Relaxed point defects in GeSi (F-43m)

Each is one defect in a periodic cell, named by the atoms that it adds and removes. Nearby atoms may have rearranged, and its site needn't be the most stable one. Unless it was free, the lattice is the bulk crystal's, which may come from another functional.

In in place of one Si atom (Ge64InSi63, charge +1), relaxed in r2SCAN:
128
Lattice="-11.0903 0 11.0903 0 11.0903 11.0903 -11.0903 11.0903 0" pbc="T T T"
Ge -5.546 5.547 -0.001
Ge -2.765 0.004 2.759
Ge -8.317 5.546 2.773
Ge -11.084 8.33 2.769
Ge -5.533 8.304 2.774
Ge -0.081 2.899 2.855
Ge -8.234 11.023 2.858
Si -4.158 4.152 4.155
Si -6.928 6.922 4.162
Si -9.681 9.676 4.179
Si -12.478 12.469 4.162
Ge -11.091 5.547 5.544
Ge -5.543 5.543 5.548
Ge -13.859 8.322 5.544
Ge -11.076 11.094 5.539
Ge -2.778 2.777 5.551
Ge -8.316 8.304 5.559
Si -6.936 4.152 6.932
Si -9.707 6.931 6.931
Si -4.158 6.926 6.932
Si -12.472 9.707 6.926
Si -6.929 9.701 6.93
Si -15.249 12.46 6.932
Si -9.699 12.476 6.931
Si -12.472 15.242 6.931
Ge -11.092 2.773 8.321
Ge -5.539 2.777 8.312
Ge -13.862 5.549 8.318
Ge -2.773 5.542 8.317
Ge -8.318 5.568 8.3
Ge -16.637 8.322 8.321
Ge -11.09 8.324 8.316
Ge -5.544 8.323 8.318
Ge -0.001 8.303 8.304
Ge -13.859 11.091 8.321
Ge -8.315 11.093 8.318
Ge -11.088 13.862 8.319
Ge -8.316 16.638 8.321
Si -9.701 4.182 9.679
Si -12.477 6.935 9.703
Si -6.931 6.93 9.705
Si -15.254 9.707 9.708
Si -9.701 9.703 9.702
Si -4.156 9.702 9.702
Si -18.019 12.469 9.702
Si -12.474 12.475 9.706
Si -6.928 12.475 9.703
Si -15.249 15.242 9.708
Si -9.703 15.247 9.705
Si -12.479 18.012 9.701
Ge -8.236 2.899 11.008
Ge -0.083 11.021 11.005
Ge -13.859 2.772 11.088
Ge -11.09 5.556 11.09
Ge -5.527 5.567 11.091
Ge -19.412 8.33 11.097
Ge -13.865 8.324 11.09
Ge -8.316 8.324 11.091
Ge -2.785 8.304 11.089
Ge -16.642 11.094 11.104
Ge -11.089 11.09 11.092
Ge -5.542 11.093 11.089
Ge -13.861 13.862 11.093
Ge -8.316 13.863 11.09
Ge -11.09 16.637 11.091
Si -12.501 4.181 12.479
Si -15.249 6.931 12.473
Si -9.703 6.93 12.477
Si -18.002 9.677 12.498
Si -12.478 9.703 12.479
Si -6.928 9.704 12.476
In -20.795 12.459 12.476
Si -15.25 12.476 12.481
Si -9.703 12.475 12.477
Si -4.157 12.477 12.473
Si -12.475 15.247 12.477
Si -6.931 15.247 12.476
Si -17.997 15.271 12.476
Si -15.249 18.02 12.481
Si -9.703 18.018 12.477
Si -12.496 20.764 12.456
Ge -13.881 5.568 13.863
Ge -8.314 5.556 13.866
Ge -11.089 8.324 13.864
Ge -5.541 8.325 13.864
Ge -13.864 11.092 13.865
Ge -8.318 11.09 13.862
Ge -16.638 13.863 13.866
Ge -11.09 13.863 13.864
Ge -5.546 13.862 13.861
Ge -13.86 16.638 13.865
Si -12.476 6.93 15.249
Si -6.932 12.474 15.248
Si -15.25 15.247 15.249
Si -9.704 15.247 15.249
Si -12.471 18.024 15.246
Si -15.242 20.796 15.246
Si -15.251 9.701 15.251
Si -9.705 9.704 15.252
Si -18 12.46 15.271
Si -12.478 12.474 15.252
Si -20.796 15.272 15.275
Si -18.018 18.025 15.252
Ge -13.863 8.323 16.636
Ge -8.316 8.324 16.639
Ge -16.623 11.099 16.648
Ge -11.091 11.093 16.638
Ge -5.547 11.09 16.633
Ge -19.405 13.863 16.633
Ge -13.863 13.867 16.637
Ge -8.319 13.862 16.634
Ge -16.634 16.639 16.637
Ge -11.09 5.567 16.653
Si -12.479 9.702 18.024
Si -15.25 12.473 18.02
Si -9.707 12.477 18.023
Si -18.022 15.248 18.021
Si -12.475 15.247 18.024
Si -20.79 18.02 18.022
Si -15.248 18.023 18.023
Si -18.024 20.796 18.028
Ge -13.877 11.101 19.393
Ge -8.33 11.093 19.415
Ge -16.634 13.867 19.408
Si -12.498 12.46 20.772
Si -15.246 15.247 20.795
Si -18.025 18.024 20.799
Si -20.815 20.764 20.774

Pd in place of one Si atom (Ge27PdSi26), relaxed in r2SCAN:
54
Lattice="-8.3177 0 8.3177 0 8.3177 8.3177 -8.3177 8.3177 0" pbc="T T T"
Ge -5.551 2.799 2.766
Ge -2.754 5.53 2.778
Ge -8.283 5.64 2.766
Si -4.147 4.156 4.169
Si -6.861 6.98 4.183
Si -9.687 9.644 4.167
Ge -2.773 8.289 5.545
Ge -8.313 13.852 5.54
Ge -5.536 5.525 5.569
Ge -11.08 5.578 5.556
Ge -8.283 8.313 5.582
Ge -11.078 11.092 5.557
Si -6.931 4.115 6.95
Si -4.155 6.924 6.942
Si -12.472 9.644 6.946
Si -9.692 12.476 6.943
Si -9.678 6.93 6.959
Si -6.91 9.723 6.96
Ge -8.306 5.517 8.328
Ge -13.875 5.64 8.347
Ge -5.539 8.307 8.333
Ge -8.294 11.11 8.341
Ge -11.087 13.857 8.325
Ge -11.057 8.315 8.352
Ge -13.901 11.019 8.357
Si -9.681 4.112 9.702
Si -6.921 6.912 9.713
Pd -15.247 9.48 9.706
Si -9.677 9.724 9.725
Si -4.169 9.726 9.703
Si -12.484 12.43 9.723
Si -6.925 12.535 9.711
Si -9.692 15.313 9.671
Si -12.464 6.986 9.768
Ge -8.303 8.306 11.094
Ge -2.789 8.32 11.08
Ge -16.59 11.019 11.06
Ge -11.046 11.113 11.12
Ge -13.855 13.836 11.098
Ge -13.742 8.453 11.227
Si -9.695 6.925 12.478
Si -6.932 9.725 12.464
Si -15.231 12.432 12.473
Si -9.675 12.557 12.459
Si -12.481 15.246 12.47
Si -12.386 9.752 12.568
Ge -5.554 8.318 13.841
Ge -8.332 11.117 13.828
Ge -13.832 11.112 13.908
Si -9.797 9.764 15.154
Si -15.287 15.306 15.247
Si -12.494 12.557 15.278
Ge -8.435 8.48 16.498
Ge -11.124 11.116 16.62

Pd in place of one Si atom (Ge27PdSi26, charge -4), relaxed in r2SCAN:
54
Lattice="-8.3177 0 8.3177 0 8.3177 8.3177 -8.3177 8.3177 0" pbc="T T T"
Ge -5.517 2.763 2.76
Ge -8.314 5.564 2.779
Ge -11.011 8.318 2.752
Si -6.857 6.96 4.118
Si -4.141 4.186 4.151
Si -9.691 9.766 4.164
Ge -5.561 5.533 5.519
Ge -11.084 5.553 5.547
Ge -8.295 8.318 5.502
Ge -8.3 2.785 5.575
Ge -11.159 11.061 5.606
Si -4.137 6.919 6.911
Si -9.682 6.969 6.925
Si -6.909 9.71 6.911
Si -9.71 12.489 6.927
Si -6.871 4.145 6.984
Si -12.593 9.724 7.037
Ge -11.016 2.763 8.315
Ge -8.308 5.54 8.3
Ge -13.849 5.561 8.32
Ge -16.589 8.318 8.291
Ge -11.111 8.311 8.32
Ge -5.523 8.302 8.312
Ge -8.305 11.081 8.304
Ge -11.083 13.836 8.347
Ge -14.092 10.987 8.522
Si -9.649 15.263 9.627
Si -9.697 4.21 9.727
Si -6.928 6.94 9.713
Si -9.713 9.722 9.699
Si -4.115 9.709 9.693
Si -12.552 12.451 9.665
Si -6.927 12.49 9.706
Si -12.501 6.98 9.759
Pd -15.537 9.674 9.878
Ge -13.937 8.399 11.023
Ge -11.1 5.581 11.055
Ge -8.331 8.323 11.107
Ge -11.124 11.096 11.087
Ge -13.842 13.86 11.103
Ge -8.361 2.934 11.178
Si -12.508 9.656 12.432
Si -9.724 6.951 12.497
Si -6.917 9.721 12.481
Si -15.254 12.535 12.511
Si -9.696 12.483 12.472
Si -12.448 15.293 12.45
Ge -13.841 11.087 13.828
Ge -11.103 8.373 13.862
Ge -16.626 13.879 13.881
Ge -13.854 16.617 13.87
Si -15.274 15.255 15.236
Si -9.653 9.66 15.257
Si -12.465 12.47 15.27

Pd in place of one Si atom (Ge27PdSi26, charge -1, atomic moments summing to 0.6 μB), relaxed in r2SCAN:
54
Lattice="-8.3177 0 8.3177 0 8.3177 8.3177 -8.3177 8.3177 0" pbc="T T T"
Ge -5.551 2.786 2.767
Ge -2.763 5.53 2.77
Ge -8.3 5.611 2.765
Si -9.656 9.677 4.123
Si -4.152 4.157 4.165
Si -6.865 6.954 4.169
Ge -11.088 5.566 5.548
Ge -11.088 11.07 5.546
Ge -8.316 13.848 5.537
Ge -5.547 5.529 5.556
Ge -8.288 8.311 5.551
Si -6.936 4.147 6.944
Si -4.156 6.931 6.928
Si -9.701 6.952 6.94
Si -6.922 9.725 6.938
Si -9.707 12.473 6.93
Si -12.517 9.677 6.974
Ge -8.321 5.546 8.313
Ge -13.873 5.609 8.335
Ge -11.091 8.316 8.349
Ge -5.542 8.32 8.318
Ge -8.309 11.105 8.331
Ge -11.094 13.854 8.32
Ge -5.629 2.763 8.384
Si -9.681 4.142 9.703
Si -6.929 6.933 9.705
Pd -15.244 9.544 9.704
Si -9.702 9.726 9.717
Si -4.159 9.725 9.696
Si -12.496 12.461 9.712
Si -6.93 12.516 9.708
Si -9.698 15.28 9.654
Si -12.474 6.958 9.769
Ge -16.552 11.078 11.017
Ge -8.318 8.319 11.092
Ge -2.769 8.319 11.068
Ge -11.087 11.105 11.112
Ge -13.854 13.867 11.1
Ge -13.793 8.386 11.175
Si -9.707 6.93 12.48
Si -12.436 9.706 12.521
Si -6.94 9.724 12.476
Si -15.238 12.463 12.466
Si -9.689 12.524 12.461
Si -12.474 15.27 12.476
Ge -11.09 8.32 13.862
Ge -5.567 8.315 13.861
Ge -13.84 11.104 13.874
Ge -8.337 11.107 13.856
Si -9.747 9.712 15.203
Si -15.299 15.271 15.244
Si -12.489 12.524 15.269
Ge -8.384 8.401 16.549
Ge -11.092 11.107 16.619

Pd in place of one Si atom (Ge64PdSi63, charge -2), relaxed in r2SCAN:
128
Lattice="-11.0903 0 11.0903 0 11.0903 11.0903 -11.0903 11.0903 0" pbc="T T T"
Ge -13.809 11.089 2.74
Ge -5.532 2.764 2.767
Ge -11.081 8.336 2.767
Ge -5.543 8.3 2.765
Ge -8.337 11.092 2.796
Si -12.368 12.494 4.065
Si -4.141 4.152 4.153
Si -6.922 6.92 4.166
Si -9.648 9.68 4.165
Ge -5.535 5.525 5.547
Ge -13.854 8.32 5.54
Ge -16.628 11.09 5.545
Ge -11.061 11.082 5.513
Ge -13.82 13.84 5.505
Ge -8.32 8.289 5.558
Si -6.934 4.155 6.94
Si -9.702 6.927 6.94
Si -4.159 6.929 6.931
Si -12.47 9.725 6.915
Si -6.927 9.7 6.922
Si -15.249 12.484 6.932
Si -9.699 12.48 6.917
Si -12.474 15.243 6.92
Ge -11.099 2.763 8.341
Ge -13.861 5.546 8.319
Ge -8.324 5.549 8.309
Ge -16.64 8.319 8.324
Ge -11.092 8.329 8.307
Ge -5.545 8.318 8.321
Ge -13.869 11.09 8.319
Ge -8.314 11.09 8.309
Ge -11.088 13.857 8.312
Ge -13.874 16.611 8.312
Ge -11.089 19.377 8.301
Ge -19.436 11.081 8.353
Ge -16.679 13.841 8.356
Si -9.714 4.19 9.696
Si -6.931 6.927 9.703
Si -12.488 6.96 9.697
Si -15.277 9.728 9.716
Si -9.701 9.711 9.7
Si -4.145 9.701 9.699
Si -12.481 12.482 9.703
Si -6.923 12.474 9.7
Si -15.267 15.241 9.709
Si -9.704 15.247 9.703
Si -12.487 18.007 9.693
Si -18.128 12.494 9.799
Ge -13.817 2.757 11.086
Ge -16.626 5.539 11.088
Ge -11.105 5.573 11.075
Ge -19.414 8.336 11.098
Ge -13.88 8.332 11.089
Ge -8.314 8.321 11.089
Ge -16.685 11.089 11.121
Ge -11.092 11.091 11.09
Ge -5.529 11.091 11.089
Ge -13.873 13.856 11.095
Ge -8.312 13.858 11.088
Ge -16.638 16.631 11.102
Ge -11.092 16.631 11.09
Ge -13.865 19.387 11.096
Ge -8.456 2.856 11.189
Si -12.453 20.786 12.414
Si -12.449 4.169 12.478
Si -15.241 6.927 12.481
Si -9.703 6.939 12.477
Si -18.045 9.701 12.539
Si -12.483 9.711 12.479
Si -6.922 9.711 12.474
Pd -20.797 12.416 12.476
Si -15.272 12.48 12.481
Si -9.703 12.479 12.477
Si -4.133 12.48 12.471
Si -12.481 15.247 12.476
Si -6.925 15.247 12.478
Si -18.043 15.264 12.483
Si -15.256 18.018 12.475
Si -9.704 18.024 12.476
Ge -10.942 2.857 13.774
Ge -13.858 5.541 13.85
Ge -11.092 8.321 13.865
Ge -13.876 11.091 13.864
Ge -8.314 11.09 13.864
Ge -16.673 13.85 13.872
Ge -11.094 13.859 13.866
Ge -13.868 16.631 13.867
Ge -8.317 16.631 13.862
Ge -19.389 16.671 13.883
Ge -16.614 19.426 13.866
Si -12.477 6.927 15.249
Si -18.035 12.424 15.248
Si -6.926 12.481 15.25
Si -15.263 15.238 15.243
Si -12.466 18.026 15.238
Si -15.216 20.821 15.238
Si -15.262 9.701 15.252
Si -9.705 9.71 15.254
Si -12.483 12.475 15.254
Si -9.703 15.247 15.251
Si -20.776 15.286 15.263
Si -18.004 18.056 15.261
Ge -13.862 8.318 16.631
Ge -16.632 11.103 16.64
Ge -11.093 11.09 16.644
Ge -19.394 13.856 16.618
Ge -13.873 13.859 16.641
Ge -8.319 13.856 16.641
Ge -22.173 16.64 16.644
Ge -16.634 16.637 16.637
Ge -11.092 16.631 16.64
Ge -19.403 19.423 16.649
Si -12.482 9.7 18.029
Si -15.249 12.455 18.021
Si -9.707 12.479 18.037
Si -18.019 15.241 18.02
Si -12.474 15.24 18.029
Si -20.792 18.018 18.013
Si -15.247 18.029 18.022
Si -18.025 20.817 18.042
Ge -13.866 11.105 19.401
Ge -16.621 13.858 19.406
Ge -19.403 16.632 19.407
Si -12.46 12.42 20.797
Si -15.229 15.236 20.805
Si -18.029 18.026 20.808
Si -20.849 20.764 20.787
Ge -11.071 11.084 22.155

Sc in place of one Si atom (Ge27ScSi26, charge -1), loosely relaxed in r2SCAN:
54
Lattice="-8.3177 0 8.3177 0 8.3177 8.3177 -8.3177 8.3177 0" pbc="T T T"
Ge -2.716 2.716 0.029
Ge -5.486 5.504 0.02
Ge -8.152 8.229 0.17
Ge -5.518 2.75 2.795
Ge -8.293 5.503 2.828
Ge -11.043 8.276 2.812
Ge -8.262 11.019 2.907
Si -6.884 7.019 4.058
Si -4.143 4.17 4.169
Si -9.695 9.692 4.225
Ge -5.532 5.63 5.466
Ge -5.511 11.039 5.539
Ge -8.281 2.719 5.602
Ge -11.052 5.484 5.577
Ge -13.822 8.278 5.594
Ge -8.283 8.264 5.559
Ge -11.071 11.094 5.563
Ge -8.293 13.871 5.577
Si -6.768 4.182 6.897
Si -4.131 6.929 6.93
Si -12.408 9.691 6.941
Si -6.911 9.682 6.943
Si -9.67 6.888 6.957
Si -9.674 12.476 6.957
Ge -11.067 8.264 8.347
Ge -5.518 8.295 8.337
Ge -8.29 11.066 8.34
Ge -11.057 13.87 8.336
Ge -8.279 5.506 8.352
Ge -13.725 11.014 8.38
Sc -7.946 2.5 8.691
Si -6.89 6.904 9.743
Si -12.571 7.022 9.744
Si -9.687 9.683 9.721
Si -4.119 9.669 9.744
Si -12.416 12.476 9.709
Si -6.905 12.465 9.726
Si -9.663 15.209 9.728
Si -9.743 4.185 9.855
Ge -14.179 8.571 10.767
Ge -11.164 5.634 11.1
Ge -8.293 8.297 11.114
Ge -11.092 11.038 11.123
Ge -13.827 13.815 11.122
Si -12.597 9.614 12.352
Si -9.698 6.93 12.502
Si -6.887 9.67 12.515
Si -9.676 12.409 12.511
Si -15.242 12.477 12.533
Si -12.44 15.213 12.513
Ge -11.16 8.334 13.789
Si -9.682 9.492 15.267
Si -12.439 12.41 15.271
Si -15.224 15.212 15.293

Sc in place of one Si atom (Ge27ScSi26, charge +1), relaxed in r2SCAN:
54
Lattice="-8.3177 0 8.3177 0 8.3177 8.3177 -8.3177 8.3177 0" pbc="T T T"
Ge -8.312 5.555 2.771
Ge -0.383 2.898 3.16
Si -4.187 4.168 4.127
Si -6.912 6.999 4.08
Si -9.815 9.524 4.272
Ge -2.772 2.834 5.546
Ge -5.546 5.611 5.483
Ge -8.293 8.237 5.596
Ge -5.529 11.032 5.561
Si -6.9 4.131 6.847
Si -12.359 9.52 6.821
Si -9.683 6.819 6.947
Si -4.143 6.927 6.915
Si -6.932 9.675 6.949
Si -9.671 12.486 6.963
Ge -5.151 2.901 7.927
Ge -13.863 5.555 8.321
Ge -2.71 5.613 8.318
Ge -11.033 8.233 8.342
Ge -5.545 8.272 8.318
Ge -2.788 11.033 8.304
Ge -8.299 11.072 8.331
Ge -8.277 5.438 8.352
Ge -16.496 8.486 8.457
Si -9.781 4.129 9.727
Si -6.929 6.884 9.703
Si -12.549 6.994 9.72
Si -9.681 9.675 9.7
Si -4.175 9.674 9.706
Sc -15.249 10.586 9.697
Si -12.393 12.446 9.679
Si -6.929 12.488 9.704
Si -9.628 15.312 9.691
Ge -14.002 8.489 10.944
Ge -11.146 5.607 11.087
Ge -8.312 8.273 11.087
Ge -11.067 11.033 11.104
Ge -5.557 11.07 11.075
Ge -13.899 13.755 11.053
Ge -11.142 16.554 11.07
Si -12.501 9.642 12.446
Si -9.716 6.926 12.489
Si -6.924 9.674 12.459
Si -9.68 12.452 12.458
Si -12.493 15.136 12.459
Si -15.274 12.447 12.559
Ge -8.326 11.033 13.847
Ge -13.881 16.555 13.811
Ge -8.314 5.611 13.923
Ge -11.089 8.335 13.859
Ge -11.089 13.783 13.863
Si -9.676 9.642 15.275
Si -12.496 12.451 15.269
Si -15.262 15.312 15.325

Sc in place of one Si atom (Ge27ScSi26, atomic moments summing to 0.6 μB), loosely relaxed in r2SCAN:
54
Lattice="-8.3177 0 8.3177 0 8.3177 8.3177 -8.3177 8.3177 0" pbc="T T T"
Ge -2.831 5.591 2.766
Ge -0.272 2.942 3.086
Si -4.171 4.152 4.146
Si -6.917 6.981 4.093
Si -9.764 9.606 4.227
Ge -2.773 2.771 5.544
Ge -5.551 5.596 5.482
Ge -2.785 8.312 5.531
Ge -8.299 8.266 5.568
Ge -5.533 11.043 5.551
Ge -8.315 13.901 5.602
Si -6.911 4.174 6.865
Si -9.688 6.868 6.941
Si -4.149 6.916 6.924
Si -12.405 9.599 6.87
Si -6.93 9.68 6.943
Si -9.691 12.465 6.948
Ge -5.198 2.976 8.013
Ge -8.292 5.488 8.344
Ge -11.059 8.261 8.336
Ge -5.539 8.284 8.319
Ge -2.762 11.041 8.319
Ge -8.306 11.069 8.326
Ge -5.533 13.845 8.316
Ge -11.035 13.904 8.324
Ge -16.551 8.342 8.401
Sc -15.33 10.353 9.582
Si -9.764 4.168 9.725
Si -6.924 6.906 9.71
Si -12.534 6.975 9.715
Si -9.688 9.68 9.703
Si -4.161 9.679 9.711
Si -12.393 12.497 9.715
Si -6.927 12.472 9.705
Si -9.66 15.268 9.704
Ge -13.999 8.43 10.944
Ge -8.315 8.283 11.096
Ge -11.077 11.043 11.103
Ge -5.548 11.069 11.084
Ge -13.879 13.808 11.082
Ge -8.314 13.847 11.1
Ge -11.108 16.583 11.082
Si -12.512 9.642 12.437
Si -9.711 6.915 12.486
Si -6.922 9.679 12.472
Si -9.688 12.445 12.481
Si -12.478 15.189 12.475
Si -15.251 12.495 12.562
Ge -13.873 16.581 13.845
Ge -8.313 11.039 13.872
Ge -11.085 13.81 13.867
Si -9.686 9.629 15.267
Si -12.472 12.441 15.26
Si -15.251 15.264 15.292

Sc in place of one Si atom (Ge27ScSi26, charge -2, atomic moments summing to 0.5 μB), loosely relaxed in r2SCAN:
54
Lattice="-8.3177 0 8.3177 0 8.3177 8.3177 -8.3177 8.3177 0" pbc="T T T"
Ge -2.744 2.69 0.054
Ge -8.06 8.239 0.255
Ge -5.507 2.742 2.808
Ge -8.298 5.497 2.836
Ge -11.037 8.262 2.817
Ge -8.237 10.986 2.846
Si -6.886 7.024 4.057
Si -4.134 4.177 4.174
Si -9.689 9.703 4.209
Ge -5.518 5.65 5.468
Ge -5.504 11.033 5.528
Ge -8.251 2.699 5.585
Ge -11.049 5.465 5.583
Ge -13.817 8.264 5.598
Ge -8.291 8.266 5.558
Ge -11.068 11.084 5.566
Ge -8.282 13.863 5.58
Si -6.747 4.183 6.871
Si -4.114 6.941 6.943
Si -12.423 9.703 6.949
Si -6.905 9.679 6.941
Si -9.665 6.876 6.964
Si -9.671 12.471 6.96
Ge -13.796 5.496 8.334
Ge -11.068 8.265 8.34
Ge -5.513 8.298 8.35
Ge -8.283 11.062 8.347
Ge -11.052 13.863 8.349
Ge -8.265 5.493 8.356
Ge -13.79 10.988 8.401
Sc -8.064 2.567 8.57
Si -6.884 6.898 9.746
Si -12.57 7.023 9.743
Si -9.686 9.679 9.727
Si -12.428 12.454 9.696
Si -6.896 12.463 9.737
Si -9.643 15.213 9.727
Si -4.114 9.667 9.762
Si -9.767 4.172 9.867
Ge -14.199 8.57 10.748
Ge -11.156 5.647 11.105
Ge -8.278 8.299 11.119
Ge -11.099 11.033 11.129
Ge -13.825 13.8 11.125
Si -12.59 9.582 12.356
Si -9.685 6.94 12.515
Si -6.87 9.671 12.521
Si -9.667 12.388 12.52
Si -15.255 12.452 12.519
Si -12.435 15.202 12.516
Ge -11.121 8.356 13.825
Si -9.639 9.484 15.324
Si -12.433 12.39 15.278
Si -15.223 15.212 15.31

Rh in place of one Si atom (Ge27RhSi26, charge -1), relaxed in r2SCAN:
54
Lattice="-8.3177 0 8.3177 0 8.3177 8.3177 -8.3177 8.3177 0" pbc="T T T"
Ge -5.554 2.794 2.761
Ge -2.753 5.515 2.765
Ge -8.291 5.644 2.757
Si -9.674 9.665 4.137
Si -4.147 4.152 4.168
Si -6.859 6.976 4.182
Ge -11.088 5.575 5.544
Ge -2.778 8.286 5.536
Ge -11.085 11.063 5.547
Ge -5.546 5.511 5.569
Ge -8.296 8.309 5.565
Si -9.685 6.93 6.95
Si -4.158 6.918 6.934
Si -6.919 9.722 6.945
Si -9.705 12.472 6.925
Si -6.923 4.1 6.959
Si -12.497 9.665 6.956
Ge -8.316 5.506 8.316
Ge -13.882 5.642 8.337
Ge -11.071 8.311 8.338
Ge -5.546 8.306 8.321
Ge -8.302 11.112 8.331
Ge -11.097 13.842 8.324
Ge -13.972 10.957 8.418
Si -9.7 15.314 9.647
Si -9.671 4.098 9.708
Si -6.929 6.908 9.702
Rh -15.245 9.425 9.702
Si -9.689 9.723 9.713
Si -4.168 9.723 9.694
Si -12.507 12.421 9.701
Si -6.928 12.535 9.705
Si -12.464 6.981 9.769
Ge -16.526 10.956 10.982
Ge -8.312 8.305 11.084
Ge -2.785 8.317 11.073
Ge -11.061 11.114 11.111
Ge -13.859 13.832 11.092
Ge -13.751 8.453 11.217
Si -15.251 12.421 12.445
Si -9.679 12.555 12.447
Si -9.701 6.919 12.47
Si -6.939 9.722 12.462
Si -12.487 15.251 12.458
Si -12.391 9.744 12.561
Ge -5.556 8.314 13.841
Ge -8.339 11.117 13.828
Ge -16.628 13.84 13.844
Ge -13.841 11.113 13.891
Si -9.804 9.753 15.144
Si -15.304 15.307 15.236
Si -12.502 12.554 15.271
Ge -8.427 8.501 16.503
Ge -11.121 11.117 16.61

Rh in place of one Si atom (Ge27RhSi26, charge -3), loosely relaxed in r2SCAN:
54
Lattice="-8.3177 0 8.3177 0 8.3177 8.3177 -8.3177 8.3177 0" pbc="T T T"
Ge -5.531 2.755 2.786
Ge -2.69 5.466 2.778
Ge -11.027 8.338 2.783
Ge -5.388 7.811 2.941
Si -9.596 9.751 4.119
Si -4.14 4.149 4.177
Si -6.972 6.736 4.223
Ge -8.303 8.278 5.52
Ge -5.54 5.468 5.624
Ge -13.848 8.336 5.606
Ge -11.058 11.083 5.578
Si -4.143 7.045 6.815
Si -9.713 6.934 6.925
Si -6.942 9.719 6.898
Si -9.706 12.559 6.929
Si -6.929 4.106 7.002
Si -12.518 9.752 7.038
Ge -8.316 5.55 8.319
Ge -2.73 5.713 8.267
Ge -11.12 8.278 8.334
Ge -5.537 8.337 8.294
Ge -8.35 11.087 8.288
Ge -5.547 13.777 8.255
Ge -13.932 11.158 8.528
Ge -16.333 8.539 8.606
Si -12.429 12.654 9.647
Si -9.628 4.099 9.705
Si -12.416 6.739 9.669
Si -6.935 6.97 9.704
Si -9.742 9.719 9.696
Si -4.129 9.707 9.704
Si -6.936 12.437 9.699
Si -9.596 15.331 9.681
Rh -14.797 9.69 10.141
Ge -16.415 11.146 11.021
Ge -11.181 11.124 11.017
Ge -5.514 5.626 11.12
Ge -8.344 8.34 11.101
Ge -8.382 13.777 11.087
Si -13.082 9.95 11.878
Si -9.823 7.048 12.495
Si -6.929 9.707 12.506
Si -9.743 12.377 12.491
Si -15.306 12.652 12.52
Si -12.435 15.302 12.514
Ge -11.302 8.622 13.656
Ge -13.94 11.128 13.778
Ge -8.37 5.711 13.901
Ge -8.341 11.025 13.942
Ge -11.089 13.825 13.862
Si -12.46 12.378 15.21
Si -9.633 9.488 15.315
Si -15.267 15.324 15.35
Ge -11.01 11.023 16.609

Rh in place of one Si atom (Ge27RhSi26, charge -2, atomic moments summing to 0.5 μB), relaxed in r2SCAN:
54
Lattice="-8.3177 0 8.3177 0 8.3177 8.3177 -8.3177 8.3177 0" pbc="T T T"
Ge -5.549 2.788 2.763
Ge -2.751 5.508 2.763
Ge -8.299 5.625 2.758
Si -9.646 9.681 4.106
Si -4.143 4.152 4.169
Si -6.853 6.953 4.174
Ge -8.332 2.794 5.537
Ge -11.088 5.56 5.545
Ge -8.293 8.302 5.545
Ge -2.774 8.313 5.539
Ge -11.089 11.039 5.542
Ge -8.312 13.826 5.525
Ge -5.549 5.508 5.563
Si -9.691 6.937 6.943
Si -4.15 6.919 6.922
Si -6.92 9.717 6.933
Si -9.714 12.465 6.918
Si -6.913 4.114 6.97
Si -12.528 9.68 6.982
Ge -11.09 2.791 8.3
Ge -8.317 5.517 8.315
Ge -13.875 5.625 8.331
Ge -11.091 8.303 8.339
Ge -5.537 8.309 8.313
Ge -8.307 11.104 8.325
Ge -11.104 13.828 8.322
Ge -14.012 10.98 8.457
Si -9.707 15.277 9.631
Si -9.656 4.11 9.72
Si -6.928 6.921 9.703
Rh -15.246 9.427 9.702
Si -9.701 9.718 9.71
Si -4.155 9.719 9.694
Si -12.519 12.431 9.69
Si -6.928 12.523 9.703
Si -12.465 6.956 9.779
Ge -16.482 10.98 10.945
Ge -8.319 8.31 11.092
Ge -2.765 8.306 11.068
Ge -11.084 11.109 11.105
Ge -13.857 13.839 11.095
Ge -13.774 8.394 11.188
Si -15.259 12.433 12.436
Si -9.709 6.919 12.48
Si -12.423 9.716 12.528
Si -6.937 9.719 12.474
Si -9.681 12.527 12.452
Si -12.481 15.257 12.464
Ge -5.563 8.303 13.86
Ge -13.842 11.108 13.869
Si -9.759 9.719 15.186
Si -15.318 15.272 15.232
Si -12.495 12.525 15.271
Ge -8.401 8.413 16.53
